Relaxed structures: amorphous Al0.9La0.1O0.91N0.39 on GaN

The learned potential PET-MAD made the insulator by melting and quenching. DFT then relaxed each cell, the stacks only partly.

A periodic stack with two interfaces, and hydrogen caps where the channel is cut (Al54Ga120H18La6N146O60), relaxed in r2SCAN:
404
Lattice="9.5674 5.5237 0 -9.5674 5.5237 0 0 0 47.7691" pbc="T T T"
Ga 1.611 2.645 0.016
Ga 1.582 8.267 0.011
Ga -1.521 2.732 0.052
Ga -1.59 8.281 0.136
Ga -3.154 5.534 0.187
Ga -4.747 8.251 0.233
N 3.244 7.353 0.498
N -1.522 4.606 0.631
N 1.59 4.553 0.587
N 0.012 7.303 0.625
N 1.584 10.096 0.62
N -3.154 1.847 0.66
N 0.026 1.753 0.679
N -4.775 4.602 0.664
N 4.818 4.591 0.693
N 7.951 4.601 0.656
N -6.351 7.275 0.678
N -3.148 7.355 0.767
Ga 1.585 4.6 2.547
Ga 3.202 7.364 2.541
Ga -3.186 1.841 2.585
Ga 0.003 1.825 2.6
Ga -4.794 4.601 2.608
Ga -1.566 4.602 2.584
Ga 4.793 4.618 2.614
Ga 7.968 4.618 2.588
Ga -6.386 7.347 2.614
Ga 0.003 7.342 2.583
Ga 1.586 10.129 2.576
Ga -3.181 7.367 2.678
N 0 0 3.237
N -4.784 2.762 3.237
N -1.595 2.762 3.237
N 1.595 2.762 3.237
N 4.784 2.762 3.237
N -6.378 5.524 3.237
N -3.189 5.524 3.237
N 0 5.524 3.237
N 3.189 5.524 3.237
N 6.378 5.524 3.237
N -1.595 8.286 3.237
N 1.595 8.286 3.237
Ga 0 0 5.194
Ga -4.784 2.762 5.194
Ga -1.595 2.762 5.194
Ga 1.595 2.762 5.194
Ga 4.784 2.762 5.194
Ga -6.378 5.524 5.194
Ga -3.189 5.524 5.194
Ga 0 5.524 5.194
Ga 3.189 5.524 5.194
Ga 6.378 5.524 5.194
Ga -1.595 8.286 5.194
Ga 1.595 8.286 5.194
N -3.189 1.841 5.835
N 0 1.841 5.835
N 3.189 1.841 5.835
N -7.973 4.603 5.835
N -4.784 4.603 5.835
N -1.595 4.603 5.835
N 1.595 4.603 5.835
N 4.784 4.603 5.835
N 7.973 4.603 5.835
N -3.189 7.365 5.835
N 0 7.365 5.835
N 3.189 7.365 5.835
Ga -3.189 1.841 7.792
Ga 0 1.841 7.792
Ga 3.189 1.841 7.792
Ga -7.973 4.603 7.792
Ga -4.784 4.603 7.792
Ga -1.595 4.603 7.792
Ga 1.595 4.603 7.792
Ga 4.784 4.603 7.792
Ga 7.973 4.603 7.792
Ga -3.189 7.365 7.792
Ga 0 7.365 7.792
Ga 3.189 7.365 7.792
N 0 0 8.432
N -4.784 2.762 8.432
N -1.595 2.762 8.432
N 1.595 2.762 8.432
N 4.784 2.762 8.432
N -6.378 5.524 8.432
N -3.189 5.524 8.432
N 0 5.524 8.432
N 3.189 5.524 8.432
N 6.378 5.524 8.432
N -1.595 8.286 8.432
N 1.595 8.286 8.432
Ga 0 0 10.389
Ga -4.784 2.762 10.389
Ga -1.595 2.762 10.389
Ga 1.595 2.762 10.389
Ga 4.784 2.762 10.389
Ga -6.378 5.524 10.389
Ga -3.189 5.524 10.389
Ga 0 5.524 10.389
Ga 3.189 5.524 10.389
Ga 6.378 5.524 10.389
Ga -1.595 8.286 10.389
Ga 1.595 8.286 10.389
N -3.189 1.841 11.029
N 0 1.841 11.029
N 3.189 1.841 11.029
N -7.973 4.603 11.029
N -4.784 4.603 11.029
N -1.595 4.603 11.029
N 1.595 4.603 11.029
N 4.784 4.603 11.029
N 7.973 4.603 11.029
N -3.189 7.365 11.029
N 0 7.365 11.029
N 3.189 7.365 11.029
H -3.189 1.841 12.049
H 0 1.841 12.049
H 3.189 1.841 12.049
H -7.973 4.603 12.049
H -1.595 4.603 12.049
H 4.784 4.603 12.049
H -3.189 7.365 12.049
H 0 7.365 12.049
H 3.189 7.365 12.049
H -3.189 1.841 16.009
H 0 1.841 16.009
H 3.189 1.841 16.009
H -7.973 4.603 16.009
H -1.595 4.603 16.009
H 4.784 4.603 16.009
H -3.189 7.365 16.009
H 0 7.365 16.009
H 3.189 7.365 16.009
N -3.189 1.841 17.029
N 0 1.841 17.029
N 3.189 1.841 17.029
N -7.973 4.603 17.029
N -4.784 4.603 17.029
N -1.595 4.603 17.029
N 1.595 4.603 17.029
N 4.784 4.603 17.029
N 7.973 4.603 17.029
N -3.189 7.365 17.029
N 0 7.365 17.029
N 3.189 7.365 17.029
Ga 0 0 17.669
Ga -4.784 2.762 17.669
Ga -1.595 2.762 17.669
Ga 1.595 2.762 17.669
Ga 4.784 2.762 17.669
Ga -6.378 5.524 17.669
Ga -3.189 5.524 17.669
Ga 0 5.524 17.669
Ga 3.189 5.524 17.669
Ga 6.378 5.524 17.669
Ga -1.595 8.286 17.669
Ga 1.595 8.286 17.669
N 0 0 19.626
N -4.784 2.762 19.626
N -1.595 2.762 19.626
N 1.595 2.762 19.626
N 4.784 2.762 19.626
N -6.378 5.524 19.626
N -3.189 5.524 19.626
N 0 5.524 19.626
N 3.189 5.524 19.626
N 6.378 5.524 19.626
N -1.595 8.286 19.626
N 1.595 8.286 19.626
Ga -3.189 1.841 20.266
Ga 0 1.841 20.266
Ga 3.189 1.841 20.266
Ga -7.973 4.603 20.266
Ga -4.784 4.603 20.266
Ga -1.595 4.603 20.266
Ga 1.595 4.603 20.266
Ga 4.784 4.603 20.266
Ga 7.973 4.603 20.266
Ga -3.189 7.365 20.266
Ga 0 7.365 20.266
Ga 3.189 7.365 20.266
N -3.189 1.841 22.223
N 0 1.841 22.223
N 3.189 1.841 22.223
N -7.973 4.603 22.223
N -4.784 4.603 22.223
N -1.595 4.603 22.223
N 1.595 4.603 22.223
N 4.784 4.603 22.223
N 7.973 4.603 22.223
N -3.189 7.365 22.223
N 0 7.365 22.223
N 3.189 7.365 22.223
Ga 0 0 22.863
Ga -4.784 2.762 22.863
Ga -1.595 2.762 22.863
Ga 1.595 2.762 22.863
Ga 4.784 2.762 22.863
Ga -6.378 5.524 22.863
Ga -3.189 5.524 22.863
Ga 0 5.524 22.863
Ga 3.189 5.524 22.863
Ga 6.378 5.524 22.863
Ga -1.595 8.286 22.863
Ga 1.595 8.286 22.863
N 0 0 24.82
N -4.784 2.762 24.82
N -1.595 2.762 24.82
N 1.595 2.762 24.82
N 4.784 2.762 24.82
N -6.378 5.524 24.82
N -3.189 5.524 24.82
N 0 5.524 24.82
N 3.189 5.524 24.82
N 6.378 5.524 24.82
N -1.595 8.286 24.82
N 1.595 8.286 24.82
Ga 3.19 1.844 25.418
Ga -0.003 1.853 25.425
Ga -4.768 4.616 25.438
Ga 1.593 10.105 25.43
Ga -1.604 4.614 25.541
Ga 1.573 4.613 25.472
Ga 4.782 4.613 25.459
Ga 7.962 4.618 25.466
Ga -3.193 7.359 25.475
Ga 0.023 7.362 25.492
Ga 3.171 7.383 25.486
Ga 6.383 7.357 25.456
N 3.183 1.846 27.337
N -0.01 1.899 27.345
N 1.589 10.078 27.338
N -4.758 4.648 27.361
N 1.511 4.645 27.413
N 4.743 4.649 27.399
N 7.943 4.674 27.429
N -3.198 7.402 27.438
N 0.038 7.383 27.446
N 6.365 7.355 27.4
N 3.152 7.442 27.475
N -1.658 4.63 27.558
Ga 0.055 0.058 27.943
Ga -4.775 2.813 27.928
Ga 1.587 2.787 27.941
Ga -6.399 5.507 27.881
Ga -1.576 8.332 27.938
Ga -1.599 2.743 28.049
Ga 4.75 2.795 27.982
Ga 3.125 5.588 28.018
Ga 6.314 5.535 28.115
Ga -0.049 5.572 28.223
Ga 1.571 8.336 28.249
Ga -3.279 5.592 28.254
O -6.358 5.334 29.708
N -9.128 5.626 29.747
O 1.887 2.66 29.774
O -4.468 3.031 29.758
O 4.513 3.036 29.815
O 2.828 5.502 29.794
O -1.371 8.39 29.768
O -1.677 2.194 29.863
O 6.038 5.722 30.03
O -0.407 5.872 30.037
N -3.6 5.907 30.196
Al 3.053 3.907 30.348
O 1.328 8.533 30.287
Al -3.321 1.942 30.547
Al -7.6 6.468 30.546
Al -0.189 9.557 30.48
Al -4.981 4.568 30.585
Al -1.975 6.901 30.707
Al -0.668 1.076 30.833
Al -4.656 7.359 31.123
Al 6.399 4.573 31.5
N 8.218 5.025 31.628
Al 0.457 5.842 31.676
N -3.168 8.24 31.751
O 0.619 1.616 31.869
N -6.324 6.827 31.895
Al 2.16 8.487 31.984
O 3.143 4.014 32.084
O -3.046 2.438 32.162
N -5.706 3.83 32.159
O 0.557 4.19 32.232
O -1.071 6.681 32.28
Al 1.887 2.767 32.575
N 1.881 6.734 32.635
O 5.324 5.41 32.764
O 1.306 10.022 32.773
Al 3.44 5.53 32.978
Al -6.54 5.336 33.057
Al -4.249 3.225 33.239
Al -2.108 7.819 33.191
Al -0.489 10.598 33.264
La -0.927 3.328 33.768
O -3.248 4.563 33.832
O -1.009 8.988 33.998
O 1.62 2.596 34.246
Al 6.292 6.156 34.199
N -1.374 0.866 34.26
O -3.282 7.413 34.432
O 5.16 7.505 34.472
Al 1.255 6.325 34.572
O 2.859 5.386 34.659
N -5.912 5.537 34.73
Al -4.121 5.79 34.751
N -0.253 5.362 35.26
O 1.232 7.881 35.445
O 6.176 4.876 35.487
Al -0.274 8.772 35.624
Al -3.431 8.613 35.778
Al -0.992 0.944 36.12
La 2.443 1.532 36.061
Al 3.448 4.688 36.203
O 0.07 2.39 36.324
N 4.394 3.065 36.429
O -3.45 5.78 36.396
Al -1.638 5.982 36.431
O -1.615 7.868 36.487
O -0.221 10.339 36.47
Al 0.206 4.137 36.677
La 3.406 8.291 36.916
O 1.865 4.532 37.103
N -2.413 1.502 37.159
Al 5.892 5.729 37.193
N 4.085 6.025 37.286
Al -2.549 3.211 37.632
N -1.296 4.58 37.713
O -6.251 5.423 37.903
Al -4.435 5.6 37.938
O -4.083 3.85 38.139
Al 4.96 3.219 38.222
O 6.409 4.299 38.159
Al 2.506 5.62 38.515
N 2.099 7.542 38.651
La -0.798 9.317 38.845
N -4.097 7.116 38.866
O 3.602 4.029 39.089
O -8.856 5.336 39.389
Al -7.101 5.5 39.446
O 1.174 5.165 39.773
La -1.226 5.006 40.193
O 2.484 1.499 40.353
Al 3.302 3.013 40.446
Al 2.077 8.18 40.351
O -6.465 4.189 40.559
Al -3.606 7.145 40.599
O -1.877 7.591 40.817
O 0.499 8.669 40.96
O -1.129 2.922 41.187
O 4.898 2.882 41.301
N -3.639 5.432 41.255
Al 1.633 5.421 41.43
Al -4.935 4.169 41.519
O 2.619 6.893 41.542
La 0.546 0.984 41.725
O 2.713 4.089 41.753
O 5.125 8.052 41.778
Al -0.879 8.466 41.999
O 7.969 4.6 42.1
O 0.156 5.623 42.333
Al 4.03 7.028 42.597
Al 4.246 3.799 42.656
Al 6.756 5.62 42.738
Al -1.385 3.089 42.895
N 5 5.441 43.1
Al -3.515 5.596 43.063
O -5.025 4.635 43.404
O -1.974 1.424 43.501
O 0.232 2.855 43.544
O -8.073 5.632 43.451
N -2.071 4.6 43.737
O -3.116 7.146 43.742
O -0.458 7.896 43.695
O 3.718 2.771 43.861
Al -0.653 5.955 43.86
N 3.47 7.451 44.373
Al -5.694 3.769 44.796
Al 4.728 5.99 44.954
Al -7.993 6.073 45.105
Al 0.345 3.437 45.171
Al 2.022 6.509 45.238
Al -0.247 8.911 45.201
Al -1.636 1.042 45.278
Al 3.361 3.236 45.422
Al -2.669 4.076 45.401
N 0.384 5.405 45.435
Al -3.199 7.403 45.424
N -0.14 10.847 45.719
O -6.603 5.057 45.836
N 3.281 5.132 45.821
N 6.332 5.851 45.813
N 1.746 2.373 45.893
N -1.343 2.83 45.926
O -4.283 3.388 45.901
O 1.219 8.069 45.924
O -1.731 8.276 46.029
O -2.967 5.73 46.113
O -4.658 8.118 46.161
Ga 0.043 5.503 47.528
Ga -4.663 2.795 47.719
Ga -6.368 5.445 47.716
Ga 3.236 5.416 47.724
Ga 6.365 5.521 47.658
Ga -0.035 10.986 47.688

A periodic stack with two interfaces, and hydrogen caps where the channel is cut (Al54Ga120H18La6N146O60), relaxed in r2SCAN:
404
Lattice="9.5674 5.5237 0 -9.5674 5.5237 0 0 0 47.7809" pbc="T T T"
Ga -1.561 2.787 0.018
Ga 1.643 2.771 0.002
Ga 9.544 5.524 -0.004
Ga 6.402 5.553 0.011
Ga -4.73 8.287 0.003
Ga 1.585 8.264 0.027
Ga -6.364 5.526 0.112
Ga 0.047 5.545 0.083
Ga -3.158 5.55 0.071
N 0.037 1.852 0.641
N -7.966 4.614 0.626
N -4.768 4.615 0.625
N 4.818 4.605 0.603
N -6.332 7.364 0.62
N 3.225 7.373 0.627
N -3.168 1.873 0.653
N -1.566 4.63 0.654
N 1.659 4.605 0.655
N 7.969 4.619 0.651
N -3.174 7.374 0.655
N 0.004 7.37 0.682
Ga -3.187 1.846 2.602
Ga 0.004 1.842 2.597
Ga 3.194 1.847 2.613
Ga -4.78 4.598 2.616
Ga -1.588 4.604 2.616
Ga 1.609 4.604 2.603
Ga 4.786 4.608 2.587
Ga 7.97 4.604 2.599
Ga -3.184 7.372 2.609
Ga -0.003 7.368 2.616
Ga 3.195 7.362 2.587
Ga 1.587 10.126 2.61
N 0 0 3.237
N -4.784 2.762 3.237
N -1.595 2.762 3.237
N 1.595 2.762 3.237
N 4.784 2.762 3.237
N -6.378 5.524 3.237
N -3.189 5.524 3.237
N 0 5.524 3.237
N 3.189 5.524 3.237
N 6.378 5.524 3.237
N -1.595 8.286 3.237
N 1.595 8.286 3.237
Ga 0 0 5.194
Ga -4.784 2.762 5.194
Ga -1.595 2.762 5.194
Ga 1.595 2.762 5.194
Ga 4.784 2.762 5.194
Ga -6.378 5.524 5.194
Ga -3.189 5.524 5.194
Ga 0 5.524 5.194
Ga 3.189 5.524 5.194
Ga 6.378 5.524 5.194
Ga -1.595 8.286 5.194
Ga 1.595 8.286 5.194
N -3.189 1.841 5.835
N 0 1.841 5.835
N 3.189 1.841 5.835
N -7.973 4.603 5.835
N -4.784 4.603 5.835
N -1.595 4.603 5.835
N 1.595 4.603 5.835
N 4.784 4.603 5.835
N 7.973 4.603 5.835
N -3.189 7.365 5.835
N 0 7.365 5.835
N 3.189 7.365 5.835
Ga -3.189 1.841 7.792
Ga 0 1.841 7.792
Ga 3.189 1.841 7.792
Ga -7.973 4.603 7.792
Ga -4.784 4.603 7.792
Ga -1.595 4.603 7.792
Ga 1.595 4.603 7.792
Ga 4.784 4.603 7.792
Ga 7.973 4.603 7.792
Ga -3.189 7.365 7.792
Ga 0 7.365 7.792
Ga 3.189 7.365 7.792
N 0 0 8.432
N -4.784 2.762 8.432
N -1.595 2.762 8.432
N 1.595 2.762 8.432
N 4.784 2.762 8.432
N -6.378 5.524 8.432
N -3.189 5.524 8.432
N 0 5.524 8.432
N 3.189 5.524 8.432
N 6.378 5.524 8.432
N -1.595 8.286 8.432
N 1.595 8.286 8.432
Ga 0 0 10.389
Ga -4.784 2.762 10.389
Ga -1.595 2.762 10.389
Ga 1.595 2.762 10.389
Ga 4.784 2.762 10.389
Ga -6.378 5.524 10.389
Ga -3.189 5.524 10.389
Ga 0 5.524 10.389
Ga 3.189 5.524 10.389
Ga 6.378 5.524 10.389
Ga -1.595 8.286 10.389
Ga 1.595 8.286 10.389
N -3.189 1.841 11.029
N 0 1.841 11.029
N 3.189 1.841 11.029
N -7.973 4.603 11.029
N -4.784 4.603 11.029
N -1.595 4.603 11.029
N 1.595 4.603 11.029
N 4.784 4.603 11.029
N 7.973 4.603 11.029
N -3.189 7.365 11.029
N 0 7.365 11.029
N 3.189 7.365 11.029
H -3.189 1.841 12.049
H 0 1.841 12.049
H 3.189 1.841 12.049
H -7.973 4.603 12.049
H -1.595 4.603 12.049
H 4.784 4.603 12.049
H -3.189 7.365 12.049
H 0 7.365 12.049
H 3.189 7.365 12.049
H -3.189 1.841 16.009
H 0 1.841 16.009
H 3.189 1.841 16.009
H -7.973 4.603 16.009
H -1.595 4.603 16.009
H 4.784 4.603 16.009
H -3.189 7.365 16.009
H 0 7.365 16.009
H 3.189 7.365 16.009
N -3.189 1.841 17.029
N 0 1.841 17.029
N 3.189 1.841 17.029
N -7.973 4.603 17.029
N -4.784 4.603 17.029
N -1.595 4.603 17.029
N 1.595 4.603 17.029
N 4.784 4.603 17.029
N 7.973 4.603 17.029
N -3.189 7.365 17.029
N 0 7.365 17.029
N 3.189 7.365 17.029
Ga 0 0 17.669
Ga -4.784 2.762 17.669
Ga -1.595 2.762 17.669
Ga 1.595 2.762 17.669
Ga 4.784 2.762 17.669
Ga -6.378 5.524 17.669
Ga -3.189 5.524 17.669
Ga 0 5.524 17.669
Ga 3.189 5.524 17.669
Ga 6.378 5.524 17.669
Ga -1.595 8.286 17.669
Ga 1.595 8.286 17.669
N 0 0 19.626
N -4.784 2.762 19.626
N -1.595 2.762 19.626
N 1.595 2.762 19.626
N 4.784 2.762 19.626
N -6.378 5.524 19.626
N -3.189 5.524 19.626
N 0 5.524 19.626
N 3.189 5.524 19.626
N 6.378 5.524 19.626
N -1.595 8.286 19.626
N 1.595 8.286 19.626
Ga -3.189 1.841 20.266
Ga 0 1.841 20.266
Ga 3.189 1.841 20.266
Ga -7.973 4.603 20.266
Ga -4.784 4.603 20.266
Ga -1.595 4.603 20.266
Ga 1.595 4.603 20.266
Ga 4.784 4.603 20.266
Ga 7.973 4.603 20.266
Ga -3.189 7.365 20.266
Ga 0 7.365 20.266
Ga 3.189 7.365 20.266
N -3.189 1.841 22.223
N 0 1.841 22.223
N 3.189 1.841 22.223
N -7.973 4.603 22.223
N -4.784 4.603 22.223
N -1.595 4.603 22.223
N 1.595 4.603 22.223
N 4.784 4.603 22.223
N 7.973 4.603 22.223
N -3.189 7.365 22.223
N 0 7.365 22.223
N 3.189 7.365 22.223
Ga 0 0 22.863
Ga -4.784 2.762 22.863
Ga -1.595 2.762 22.863
Ga 1.595 2.762 22.863
Ga 4.784 2.762 22.863
Ga -6.378 5.524 22.863
Ga -3.189 5.524 22.863
Ga 0 5.524 22.863
Ga 3.189 5.524 22.863
Ga 6.378 5.524 22.863
Ga -1.595 8.286 22.863
Ga 1.595 8.286 22.863
N 0 0 24.82
N -4.784 2.762 24.82
N -1.595 2.762 24.82
N 1.595 2.762 24.82
N 4.784 2.762 24.82
N -6.378 5.524 24.82
N -3.189 5.524 24.82
N 0 5.524 24.82
N 3.189 5.524 24.82
N 6.378 5.524 24.82
N -1.595 8.286 24.82
N 1.595 8.286 24.82
Ga -4.788 4.593 25.445
Ga 1.583 4.606 25.434
Ga 4.795 4.615 25.448
Ga 3.176 7.377 25.447
Ga 1.585 10.123 25.441
Ga -0.003 1.843 25.451
Ga -1.588 4.589 25.477
Ga 7.971 4.604 25.524
Ga -6.38 7.36 25.453
Ga -3.19 7.364 25.484
Ga -0.014 7.369 25.493
Ga 6.387 7.358 25.493
N -3.182 1.842 27.443
N 0.015 1.869 27.362
N -4.808 4.552 27.386
N -1.591 4.578 27.448
N 1.542 4.625 27.372
N 4.761 4.623 27.367
N -6.389 7.331 27.423
N 3.109 7.387 27.398
N 1.578 10.096 27.353
N -3.242 7.33 27.494
N -0.079 7.36 27.494
N -1.583 10.105 27.495
Ga 3.156 5.534 27.912
Ga 1.608 2.792 27.983
Ga 4.726 2.812 27.986
Ga -3.225 5.44 27.985
Ga -6.416 5.469 27.994
Ga 4.752 8.212 28.016
Ga 0.027 0.032 28.087
Ga -1.568 2.693 28.118
Ga -0.022 5.518 28.073
Ga 1.511 8.314 28.051
Ga -1.68 8.293 28.188
Ga 6.366 5.522 28.298
O 2.998 5.562 29.738
N 0.575 0.339 29.809
O 4.595 3.115 29.85
O -6.286 4.949 29.798
O -3.229 4.88 29.844
O 1.814 3.1 29.859
O 4.558 8.087 29.88
N -1.142 2.792 30.001
O -0.286 5.664 30.049
O 1.111 8.489 29.97
O -2.11 8.134 30.08
Al 0.567 1.996 30.461
Al -1.626 4.49 30.512
Al -4.824 4.352 30.627
Al -7.903 4.691 30.593
Al 3.256 3.97 30.724
Al 3.7 6.82 30.854
Al -3.765 7.882 30.855
Al 0.594 7.023 30.973
O -4.566 6.44 31.475
Al -1.558 2.103 31.675
Al -1.479 8.787 31.733
O 2.142 7.021 31.824
N 4.092 5.329 31.989
O -3.218 9.028 32.131
O 2.938 2.752 32.173
O 6.561 6.813 32.222
O -0.625 7.318 32.216
N 0.124 1.936 32.342
N -5.149 3.587 32.253
O -2.163 3.824 32.266
N -7.461 5.329 32.331
O -0.756 10.213 32.285
Al -6.049 6.612 32.4
Al 5.795 5.146 32.642
Al -3.682 2.871 32.887
O 1.114 4.772 33.009
Al 2.595 5.764 33.032
Al -9.169 5.725 33.072
Al 1.413 3.022 33.171
Al -6.398 4.224 33.386
La -1.125 5.513 33.988
O -5.551 5.935 34.135
O -2.797 7.173 34.409
O -3.912 2.408 34.517
N 5.961 5.069 34.516
O 2.238 9.086 34.638
O 3.058 6.149 34.656
N 1.719 2.409 34.804
O -0.078 10.938 34.893
Al 4.739 6.444 35.05
Al -3.44 8.735 35.119
Al -4.01 6.187 35.302
Al 7.655 5.509 35.419
Al -6.438 7.058 35.375
Al 1.337 9.96 35.806
N -3.16 4.751 36.045
N -4.828 7.768 35.996
N -0.247 4.743 36.086
O -2.048 9.368 36.092
Al -3.473 2.908 36.241
N -2.118 1.49 36.486
O -7.192 5.776 36.477
La 0.291 2.505 36.588
O 4.633 7.336 36.589
La 1.458 6.383 36.675
Al -1.722 5.315 37.125
N 0.881 8.792 37.133
O -1.254 6.97 37.256
Al -0.948 8.648 37.269
O 3.272 5.339 37.688
O 2.142 2.318 38.232
La 4.259 3.373 38.16
Al -6.949 6.148 38.207
Al 4.286 6.738 38.188
Al 6.983 6.772 38.254
O -3.578 2.805 38.469
N -1.344 9.761 38.723
O -5.358 5.978 38.782
O -1.841 4.813 38.946
O 5.636 5.779 38.917
O 2.908 7.638 38.922
Al 1.449 8.826 38.95
O -1 1.417 39.092
O -8.007 5.122 39.152
O 0.792 5.995 39.329
O -3.312 7.679 39.297
Al -0.151 10.858 39.609
Al -3.163 3.898 39.777
N -0.269 8.92 39.795
Al -2.071 8.628 39.942
Al -0.561 5.295 40.105
Al -4.52 6.692 40.086
Al 2.183 6.555 40.222
Al -1.004 2.127 40.714
O 4.093 2.52 40.779
O -3.73 5.249 40.898
O 3.056 5.217 40.936
O -2.757 2.489 41.026
N -0.267 3.733 41.06
O 1.775 8.028 41.083
O -0.088 0.626 41.214
O -2.479 8.931 41.62
La 2.063 3.131 41.793
O -1.063 6.195 41.762
La 5.075 4.749 41.893
Al -0.898 4.513 42.624
Al -1.456 7.861 42.601
Al -3.54 5.569 42.682
Al -2.916 2.219 42.82
Al 1.501 8.19 42.771
Al 9.321 5.49 42.858
O -5.143 6.041 43.058
N -0.126 9.108 43.285
N -1.588 1.071 43.407
O 3.651 3.734 43.448
N -2.67 4.06 43.388
O 5.216 6.797 43.387
O -8.12 6.209 43.486
O 1.486 6.652 43.545
O 2.83 9.177 43.541
Al -6.558 5.38 43.577
O -2.741 7.012 43.553
O 0.377 3.965 43.653
Al 4.873 6.598 45.124
Al -1.613 1.044 45.222
Al 3.432 3.645 45.167
Al -3.037 3.914 45.231
Al 1.652 6.38 45.216
Al -0.154 9.078 45.211
Al 1.413 0.927 45.304
Al 0.169 3.696 45.328
Al -3.088 7.339 45.28
Al 3.087 9.028 45.315
O -6.688 5.347 45.538
N 3.351 5.535 45.741
N 1.753 2.703 45.811
N -4.741 2.914 45.763
N 9.459 5.509 45.821
N -1.504 2.895 45.866
O -3.198 5.59 45.939
O 6.382 5.945 45.909
O -4.689 8.208 45.853
N 1.528 8.201 45.891
N -1.64 8.26 45.874
O 0.373 5.355 46.005
Ga -4.749 2.773 47.743
Ga 3.238 5.539 47.717
Ga -1.581 8.294 47.735
